Relaxed surfaces of KPF6 (R-3)

Miller indices refer to the conventional cell with roughly a = 7.2 Å, c = 7.1 Å. A slab's termination, or an adsorbate's site, needn't be the most stable one. Unless it was free, the lattice is the bulk crystal's, which may come from another functional.

A (11-20) slab (18 F, 3 K and 3 P atoms), relaxed in r2SCAN:
24
Lattice="4.7424 0 0 -1.268 6.1122 0 0 0 25.1845" pbc="T T F"
F 0.232 3.687 7.76
F 2.963 2.599 7.957
F 0.107 1.612 8.76
P -0.618 3.055 8.96
K 2.372 0.005 9.111
F 3.399 4.497 9.188
F 0.547 3.496 10.005
F 3.276 2.437 10.206
F 0.844 0.595 11.348
F 2.269 5.702 11.594
F -0.6 4.659 12.365
P 0 0 12.592
K 1.737 3.056 12.592
F 4.075 1.454 12.82
F 1.205 0.41 13.591
F 2.63 5.517 13.837
F 0.198 3.675 14.979
F 2.927 2.616 15.179
F 0.075 1.615 15.996
K 1.102 6.107 16.073
P 4.092 3.057 16.225
F 3.367 4.5 16.424
F 0.511 3.513 17.228
F 3.242 2.426 17.425

A (10-10) slab (30 F, 5 K and 5 P atoms), relaxed in r2SCAN:
40
Lattice="7.0306 0 0 0 7.141 0 0 0 26.393" pbc="T T F"
F 1.129 3.793 7.758
F 6.264 2.561 8.201
F 6.262 4.798 8.6
P 0.171 3.566 9.026
K 3.707 3.593 9.196
F 1.12 2.325 9.497
F 5.628 0.24 9.86
F 1.113 4.583 9.89
F 3.722 6.147 10.197
F 6.274 3.331 10.351
F 3.713 1.245 10.611
P 4.64 0.002 11.092
K 1.096 0.006 11.157
F 5.544 5.891 11.581
F 3.296 3.799 11.907
F 5.535 1.001 12.003
F 3.638 6.909 12.344
F 1.424 2.545 12.354
F 1.393 4.791 12.729
P 2.344 3.57 13.196
K 5.859 3.57 13.196
F 3.294 2.35 13.664
F 1.049 0.232 14.049
F 3.263 4.596 14.039
F 6.183 6.14 14.39
F 1.391 3.342 14.486
F 6.174 1.25 14.812
K 3.591 7.135 15.236
P 0.047 7.139 15.301
F 0.974 5.896 15.782
F 5.444 3.81 16.042
F 0.965 0.994 16.196
F 3.574 2.558 16.503
F 6.09 6.901 16.533
F 3.567 4.816 16.896
K 0.98 3.548 17.197
P 4.517 3.575 17.367
F 5.456 2.343 17.793
F 5.453 4.58 18.192
F 3.558 3.348 18.635

A (01-12) slab (24 F, 4 K and 4 P atoms), relaxed in r2SCAN:
32
Lattice="4.7424 0 0 0 7.141 0 0 0 27.6413" pbc="T T F"
F 0.71 0.202 7.769
F 3.908 5.881 8.62
F 3.587 1.027 8.798
P 0.017 7.132 9.18
K 2.327 3.571 9.375
F 1.21 6.11 9.634
F 0.891 1.227 9.812
F 4.087 6.921 10.652
F 0.021 3.796 10.853
F 3.264 2.329 11.736
F 2.911 4.569 11.93
K 1.734 7.136 12.224
P 4.119 3.567 12.329
F 0.585 2.568 12.71
F 0.231 4.809 12.903
F 3.47 3.339 13.787
F 4.113 0.231 13.854
F 2.61 5.902 14.738
F 2.255 1.002 14.932
P 3.464 0.003 15.313
K 1.106 3.575 15.417
F 4.672 6.142 15.711
F 4.319 1.242 15.905
F 2.819 6.916 16.788
F 3.496 3.79 16.989
F 1.95 2.343 17.829
F 1.631 4.602 18.007
K 0.513 -0.001 18.267
P 2.823 3.579 18.462
F 3.996 2.544 18.843
F 3.675 4.83 19.021
F 2.13 3.369 19.872

A (12-32) slab (36 F, 6 K and 6 P atoms), relaxed in r2SCAN:
48
Lattice="6.2423 0 0 0.9633 8.518 0 0 0 28.5013" pbc="T T F"
F 6.091 5.627 7.769
F 1.56 6.198 9.181
F 5.845 7.396 9.214
P 6.239 5.834 9.333
K 5.739 1.622 9.54
F 6.666 4.249 9.515
F 4.694 5.423 9.563
F 2.038 0.365 9.714
F 6.399 6.014 10.959
F 3.763 0.862 11.144
F 1.799 2.055 11.204
P 2.192 0.481 11.309
K 2.634 4.834 11.338
F 3.557 7.443 11.416
F 0.624 0.106 11.486
F 5.106 3.281 11.686
F 2.343 0.624 12.91
F 0.578 3.824 13.117
F 4.851 4.997 13.169
K 5.774 7.664 13.237
P 5.26 3.437 13.289
F 5.672 1.878 13.411
F 3.702 3.054 13.465
F 2.023 6.314 13.606
F 5.414 3.59 14.895
F 3.735 6.85 15.036
F 1.764 8.026 15.09
P 2.176 6.466 15.212
K 1.662 2.24 15.264
F 2.586 4.907 15.332
F 6.859 6.08 15.384
F 4.131 0.762 15.591
F 2.33 6.623 16.815
F 5.85 1.28 17.015
F 3.88 2.461 17.085
P 4.282 0.904 17.193
K 4.802 5.07 17.164
F 5.638 7.849 17.297
F 2.711 0.524 17.357
F 1.037 3.89 17.542
F 4.435 1.02 18.788
F 2.743 4.48 18.939
F 0.771 5.655 18.986
K 1.698 8.282 18.961
P 1.198 4.07 19.168
F 1.592 2.508 19.287
F 5.877 3.706 19.32
F 1.346 4.277 20.732
